Relaxed structures: Pm-3m TiTc(110) on I-42m Cu2ZnGeS4(110)

6 cells of TiTc(110) on 2 of Cu2ZnGeS4(110), with [1-12] along [1-10]; the film is strained by −1.1% and −1.6% in the plane and +1.7% along its normal. The learned potential PET-MAD placed the film on the substrate, for up to three pairs of terminations. DFT then relaxed up to 6 Å on each side of the interface, with the rest of the substrate held and the rest of the film rigid, and the same atoms of each slab alone.

The interface (24 Cu, 12 Ge, 48 S, 36 Tc, 36 Ti and 12 Zn atoms), relaxed in r2SCAN+rVV10:
168
Lattice="4.2816 6.0871 0 -8.6539 6.0871 0 0 0 48" pbc="T T F"
S -7.702 5.562 6.809
S -1.234 5.562 6.809
Cu -0.775 3.652 7.54
Cu -2.962 9.739 7.54
S -4.364 5.486 8.645
S 2.104 5.486 8.645
Ge -2.177 6.004 8.699
Ge -4.363 12.091 8.699
S -0.021 2.22 8.898
S -2.207 8.307 8.898
Zn -4.537 3.352 9.303
Zn 1.931 3.352 9.303
S -7.574 5.361 10.623
S -1.106 5.361 10.623
Cu -5.37 5.988 10.613
Cu 1.097 5.988 10.613
Cu -1.104 3.1 10.725
Cu -3.29 9.187 10.725
S -5.399 8.328 10.79
S 1.069 8.328 10.79
Zn 0 0 12.565
S 0.002 2.342 12.565
Ge -4.327 3.043 12.565
Ge 2.141 3.044 12.565
S -4.389 5.294 12.565
S 2.079 5.294 12.565
Zn -2.186 6.087 12.565
S -2.184 8.429 12.565
S -3.226 2.269 14.37
Cu -1.093 3.043 14.426
Cu -5.42 6.087 14.426
Cu 1.048 6.087 14.426
S -5.413 8.357 14.37
Cu -3.279 9.131 14.426
S -7.553 5.313 14.482
S -1.086 5.313 14.482
Ge 0 0 16.286
S -0.062 2.25 16.286
Zn -4.327 3.044 16.286
Zn 2.141 3.044 16.286
S -4.325 5.385 16.286
S 2.143 5.385 16.286
Ge -2.186 6.087 16.286
S -2.248 8.337 16.286
Cu -1.093 3.043 18.147
S -7.553 5.313 18.091
S -1.086 5.313 18.091
Cu -5.42 6.087 18.147
Cu 1.048 6.087 18.147
Cu -3.279 9.131 18.147
S -3.226 2.269 18.203
S -5.413 8.357 18.203
Zn 0 0 20.007
S 0.002 2.342 20.007
Ge -4.327 3.044 20.007
Ge 2.141 3.044 20.007
S -4.389 5.294 20.007
S 2.079 5.294 20.007
Zn -2.186 6.087 20.007
S -2.184 8.429 20.007
S -3.226 2.269 21.812
S -5.413 8.357 21.812
Cu -1.093 3.043 21.868
S -7.553 5.313 21.924
S -1.086 5.313 21.924
Cu -5.42 6.087 21.868
Cu 1.048 6.087 21.868
Cu -3.279 9.131 21.868
Zn -6.443 9.177 23.646
S -0.005 2.278 23.657
S 2.199 5.42 23.653
Ge -2.228 6.099 23.747
S -4.358 5.351 23.794
Ge -8.59 6.123 23.75
S -2.314 8.347 23.805
Zn -0.069 9.045 23.815
Cu -1.415 2.832 25.329
Cu -5.6 6.439 25.332
S -1.258 5.132 25.527
Cu 0.939 5.844 25.517
S -7.522 5.396 25.598
S -5.318 8.615 25.578
S 0.855 8.085 25.672
Cu -2.999 9.215 25.833
Ge 1.647 3.829 26.521
S -0.057 2.406 27.073
Zn -7.423 6.741 27.85
Zn -0.868 5.678 27.862
Cu 0.382 7.894 27.905
Cu -5.186 5.329 28.037
Ge -1.81 9.02 27.969
S -3.07 4.098 28.421
S -4.41 7.45 28.419
S 2.336 6.691 28.483
S -4 10.624 28.627
S 1.906 3.584 28.788
Tc -4.67 3.539 30.06
Tc 1.055 5.54 30.109
Tc -6.099 7.599 30.115
Tc -3.237 8.616 30.143
Tc -0.341 0.469 30.212
Ti -2.533 2.065 30.246
Tc -1.731 4.597 30.194
Ti -3.856 6.044 30.245
Ti -1.069 7.13 30.224
Ti 0.236 2.961 30.256
Ti -6.729 5.114 30.286
Ti -5.346 10.158 30.517
Tc -1.069 2.545 32.426
Tc 1.795 3.536 32.424
Tc -5.346 5.575 32.403
Tc -2.487 6.592 32.4
Tc 0.354 7.615 32.366
Ti -1.8 9.122 32.443
Ti -3.213 4.06 32.467
Ti -0.328 5.084 32.474
Ti 2.514 6.116 32.462
Ti -7.533 7.108 32.471
Ti -4.657 8.08 32.467
Tc -3.92 10.665 32.471
Tc -0.315 0.508 34.649
Ti -2.479 2.038 34.647
Tc -4.64 3.546 34.641
Tc 1.097 5.59 34.641
Ti -3.933 6.08 34.644
Ti -1.065 7.107 34.646
Tc -6.095 7.607 34.641
Tc -3.224 8.622 34.643
Ti 0.394 3.048 34.658
Tc -1.77 4.57 34.65
Ti -6.794 5.071 34.658
Ti -5.395 10.146 34.662
Tc -1.039 2.541 36.863
Tc 1.831 3.555 36.863
Ti -3.202 4.062 36.855
Ti -0.332 5.076 36.855
Tc -5.366 5.584 36.863
Ti 2.537 6.091 36.855
Tc -2.496 6.599 36.863
Ti -7.529 7.105 36.855
Tc 0.373 7.613 36.863
Ti -4.659 8.12 36.855
Ti -1.79 9.134 36.855
Tc -3.954 10.657 36.863
Ti -2.473 2.032 39.043
Ti 0.396 3.046 39.043
Ti -6.8 5.075 39.043
Ti -3.931 6.09 39.043
Ti -1.061 7.104 39.043
Ti -5.388 10.148 39.043
Tc -0.311 0.51 39.071
Tc -4.639 3.554 39.071
Tc -1.769 4.568 39.071
Tc 1.101 5.583 39.071
Tc -6.096 7.612 39.071
Tc -3.226 8.626 39.071
Tc -1.042 2.537 41.23
Tc 1.827 3.551 41.23
Ti -3.208 4.059 41.179
Ti -0.339 5.074 41.179
Tc -5.369 5.58 41.23
Ti 2.531 6.088 41.179
Tc -2.5 6.595 41.23
Ti -7.535 7.103 41.179
Tc 0.37 7.609 41.23
Ti -4.666 8.117 41.179
Ti -1.796 9.132 41.179
Tc -3.957 10.653 41.23

The strained slab of Pm-3m TiTc(110) alone (36 Tc and 36 Ti atoms), relaxed in r2SCAN+rVV10:
72
Lattice="4.2816 6.0871 0 -8.6539 6.0871 0 0 0 24" pbc="T T F"
Tc -0.321 0.52 6.487
Tc -4.648 3.564 6.487
Tc -1.779 4.578 6.487
Tc 1.091 5.593 6.487
Tc -6.106 7.622 6.487
Tc -3.236 8.636 6.487
Ti -2.485 2.041 6.574
Ti 0.385 3.055 6.574
Ti -6.812 5.084 6.574
Ti -3.942 6.099 6.574
Ti -1.073 7.113 6.574
Ti -5.4 10.157 6.574
Tc -1.05 2.548 8.676
Tc 1.82 3.562 8.676
Ti -3.213 4.07 8.708
Ti -0.344 5.084 8.708
Tc -5.377 5.591 8.676
Ti 2.526 6.099 8.708
Tc -2.507 6.606 8.676
Ti -7.54 7.113 8.708
Tc 0.362 7.62 8.676
Ti -4.671 8.128 8.708
Ti -1.801 9.142 8.708
Tc -3.965 10.664 8.676
Tc -0.322 0.519 10.891
Ti -2.485 2.041 10.918
Ti 0.384 3.055 10.918
Tc -4.649 3.563 10.891
Tc -1.779 4.577 10.891
Ti -6.812 5.084 10.918
Tc 1.09 5.592 10.891
Ti -3.943 6.099 10.918
Ti -1.073 7.114 10.918
Tc -6.106 7.621 10.891
Tc -3.237 8.635 10.891
Ti -5.4 10.157 10.918
Tc -1.052 2.549 13.107
Tc 1.818 3.563 13.107
Ti -3.215 4.07 13.099
Ti -0.345 5.084 13.099
Tc -5.379 5.592 13.107
Ti 2.524 6.099 13.099
Tc -2.509 6.607 13.107
Ti -7.542 7.113 13.099
Tc 0.36 7.621 13.107
Ti -4.672 8.128 13.099
Ti -1.803 9.142 13.099
Tc -3.967 10.665 13.107
Tc -0.325 0.518 15.315
Ti -2.486 2.04 15.287
Ti 0.383 3.054 15.287
Tc -4.652 3.561 15.315
Tc -1.782 4.576 15.315
Ti -6.814 5.083 15.287
Tc 1.087 5.59 15.315
Ti -3.944 6.098 15.287
Ti -1.074 7.112 15.287
Tc -6.109 7.619 15.315
Tc -3.24 8.634 15.315
Ti -5.401 10.156 15.287
Ti -3.221 4.067 17.423
Ti -0.352 5.082 17.423
Ti 2.518 6.096 17.423
Ti -7.548 7.111 17.423
Ti -4.679 8.125 17.423
Ti -1.809 9.14 17.423
Tc -1.055 2.545 17.474
Tc 1.814 3.559 17.474
Tc -5.382 5.588 17.474
Tc -2.513 6.603 17.474
Tc 0.357 7.617 17.474
Tc -3.97 10.661 17.474
